Relaxed structures from a DFT study of the aqueous cleavage of the In-N bond of In(OH)2(H2O)-NH2 (a cluster model of InN) by HCl; 3 further explicit waters, its parts already together

They can include metastable forms and fragments. Learned potentials proposed many of the starting structures.

The reactants' complex (1 Cl, 13 H, 1 In, 1 N and 6 O atoms, singlet), relaxed in B3LYP-D4 in a continuum of water:
22
pbc="F F F"
O -0.137 0.983 -1.721
In 0.845 -0.572 -0.77
O 2.111 -1.891 -1.688
O -0.994 -1.879 -1.096
N 0.464 -0.905 1.386
Cl 0.964 2.231 2.335
O -2.714 -0.679 0.518
O -1.595 1.802 0.401
O 2.474 0.874 0.032
H 0.501 1.672 -1.964
H 3.016 -1.546 -1.651
H -1.751 -1.481 -0.567
H -1.286 -1.895 -2.022
H 1.13 -1.573 1.786
H -0.478 -1.27 1.555
H 0.555 -0.017 1.908
H -3.649 -0.603 0.275
H -2.365 0.253 0.536
H -1.08 1.595 -0.427
H -0.896 1.969 1.07
H 2.083 1.447 0.75
H 2.804 1.486 -0.646

The products' complex (1 Cl, 13 H, 1 In, 1 N and 6 O atoms, singlet), relaxed in B3LYP-D4 in a continuum of water:
22
pbc="F F F"
O 0.902 -1.733 0.272
In -0.713 -1.614 -1.031
O -2.322 -0.718 -0.065
O -0.16 -0.244 -2.488
N -1.031 1.397 1.154
Cl -1.275 -3.779 -1.954
O 0.616 -0.422 2.608
O 0.536 1.949 -1.167
O 2.665 0.345 -0.195
H 1.276 -2.627 0.3
H -2.729 -1.336 0.563
H 2.091 -0.442 -0.038
H -0.88 -0.131 -3.127
H -1.666 0.658 0.748
H -1.567 2.127 1.631
H -0.476 1.799 0.371
H 0.752 -0.961 1.781
H 1.5 -0.105 2.847
H 0.599 2.723 -1.745
H 0.234 1.187 -1.746
H 2.038 1.016 -0.535
H -0.39 0.913 1.817

An intermediate (1 Cl, 13 H, 1 In, 1 N and 6 O atoms, singlet), relaxed in B3LYP-D4 in a continuum of water:
22
pbc="F F F"
O 1.865 0.212 -0.456
In 0.486 1.038 0.87
O -0.33 2.216 -0.95
O -1.447 0.301 1.105
N 1.127 -0.268 2.639
Cl 1.063 3.137 1.969
O 0.329 -1.595 -1.745
O -1.208 0.412 -2.689
O -1.288 -2.271 0.426
H 2.588 -0.216 0.028
H -0.655 1.582 -1.659
H -2.169 -2.596 0.189
H -2.057 0.762 0.51
H 0.967 -1.259 2.438
H 2.119 -0.16 2.866
H 0.352 2.761 -1.375
H -0.245 -1.933 -1.018
H 0.965 -0.982 -1.283
H -0.983 0.59 -3.614
H -0.655 -0.376 -2.426
H 0.595 -0.042 3.484
H -1.421 -1.314 0.692
